Relaxed structures: P63/mmc MoSe2(0001) on F-43m BeSe(110)

10 cells of MoSe2(0001) on 5 of BeSe(110), with [14-50] along [1-11]; the film is strained by +4.2% and −5.0% in the plane and +0.8% along its normal. The learned potential PET-MAD placed the film on the substrate, for up to three pairs of terminations. DFT then relaxed up to 6 Å on each side of the interface, with the rest of the substrate held and the rest of the film rigid, and the same atoms of each slab alone.

The strained slab of P63/mmc MoSe2(0001) alone (40 Mo and 80 Se atoms), relaxed in r2SCAN+rVV10:
120
Lattice="-7.291 5.1555 0 -3.6455 -10.311 0 0 0 38.4" pbc="T T F"
Se -4.094 -7.34 7.623
Se -7.375 -6.309 7.623
Se -10.656 -5.278 7.623
Se -4.823 -4.247 7.623
Se -8.104 -3.215 7.623
Se -2.271 -2.184 7.623
Se -5.552 -1.153 7.623
Se -8.833 -0.123 7.623
Se -3 0.909 7.623
Se -6.281 1.94 7.623
Mo -6.018 -7.655 9.28
Mo -3.466 -5.593 9.28
Mo -6.747 -4.562 9.28
Mo -10.028 -3.531 9.28
Mo -4.195 -2.5 9.28
Mo -7.476 -1.469 9.28
Mo -1.643 -0.438 9.28
Mo -4.924 0.593 9.28
Mo -8.205 1.624 9.28
Mo -5.653 3.687 9.28
Se -4.094 -7.341 10.938
Se -7.375 -6.31 10.938
Se -10.656 -5.279 10.938
Se -4.823 -4.248 10.938
Se -8.104 -3.216 10.938
Se -2.271 -2.186 10.938
Se -5.552 -1.154 10.938
Se -8.833 -0.123 10.938
Se -3 0.908 10.938
Se -6.282 1.939 10.938
Se -5.98 -7.689 14.239
Se -3.428 -5.627 14.239
Se -6.709 -4.596 14.239
Se -9.99 -3.565 14.239
Se -4.157 -2.534 14.239
Se -7.438 -1.503 14.239
Se -1.605 -0.471 14.239
Se -4.886 0.56 14.239
Se -8.167 1.591 14.239
Se -5.616 3.653 14.239
Mo -4.054 -7.371 15.904
Mo -7.335 -6.34 15.904
Mo -10.616 -5.309 15.904
Mo -4.784 -4.278 15.904
Mo -8.064 -3.247 15.904
Mo -2.232 -2.216 15.904
Mo -5.513 -1.185 15.904
Mo -8.793 -0.154 15.904
Mo -2.961 0.877 15.904
Mo -6.242 1.909 15.904
Se -5.978 -7.689 17.567
Se -3.426 -5.627 17.567
Se -6.707 -4.596 17.567
Se -9.988 -3.565 17.567
Se -4.155 -2.534 17.567
Se -7.436 -1.503 17.567
Se -1.604 -0.472 17.567
Se -4.884 0.559 17.567
Se -8.165 1.591 17.567
Se -5.614 3.653 17.567
Se -4.056 -7.361 20.833
Se -7.337 -6.33 20.833
Se -10.618 -5.298 20.833
Se -4.785 -4.267 20.833
Se -8.066 -3.236 20.833
Se -2.233 -2.205 20.833
Se -5.514 -1.174 20.833
Se -8.795 -0.143 20.833
Se -2.962 0.888 20.833
Se -6.243 1.919 20.833
Mo -5.98 -7.678 22.496
Mo -3.429 -5.616 22.496
Mo -6.71 -4.585 22.496
Mo -9.99 -3.554 22.496
Mo -4.158 -2.523 22.496
Mo -7.439 -1.492 22.496
Mo -1.606 -0.46 22.496
Mo -4.887 0.571 22.496
Mo -8.168 1.602 22.496
Mo -5.616 3.664 22.496
Se -4.056 -7.36 24.159
Se -7.337 -6.329 24.159
Se -10.618 -5.298 24.159
Se -4.785 -4.267 24.159
Se -8.066 -3.236 24.159
Se -2.233 -2.205 24.159
Se -5.514 -1.174 24.159
Se -8.795 -0.143 24.159
Se -2.963 0.888 24.159
Se -6.244 1.92 24.159
Se -5.963 -7.707 27.489
Se -3.411 -5.644 27.489
Se -6.692 -4.613 27.489
Se -9.973 -3.582 27.489
Se -4.141 -2.551 27.489
Se -7.421 -1.52 27.489
Se -1.589 -0.489 27.489
Se -4.87 0.542 27.489
Se -8.15 1.573 27.489
Se -5.599 3.635 27.489
Mo -4.04 -7.392 29.144
Mo -7.321 -6.361 29.144
Mo -10.602 -5.33 29.144
Mo -4.769 -4.299 29.144
Mo -8.05 -3.268 29.144
Mo -2.217 -2.237 29.144
Mo -5.498 -1.206 29.144
Mo -8.779 -0.174 29.144
Mo -2.946 0.857 29.144
Mo -6.227 1.888 29.144
Se -5.964 -7.709 30.804
Se -3.412 -5.647 30.804
Se -6.693 -4.616 30.804
Se -9.974 -3.585 30.804
Se -4.141 -2.554 30.804
Se -7.422 -1.523 30.804
Se -1.589 -0.492 30.804
Se -4.87 0.539 30.804
Se -8.151 1.571 30.804
Se -5.6 3.633 30.804
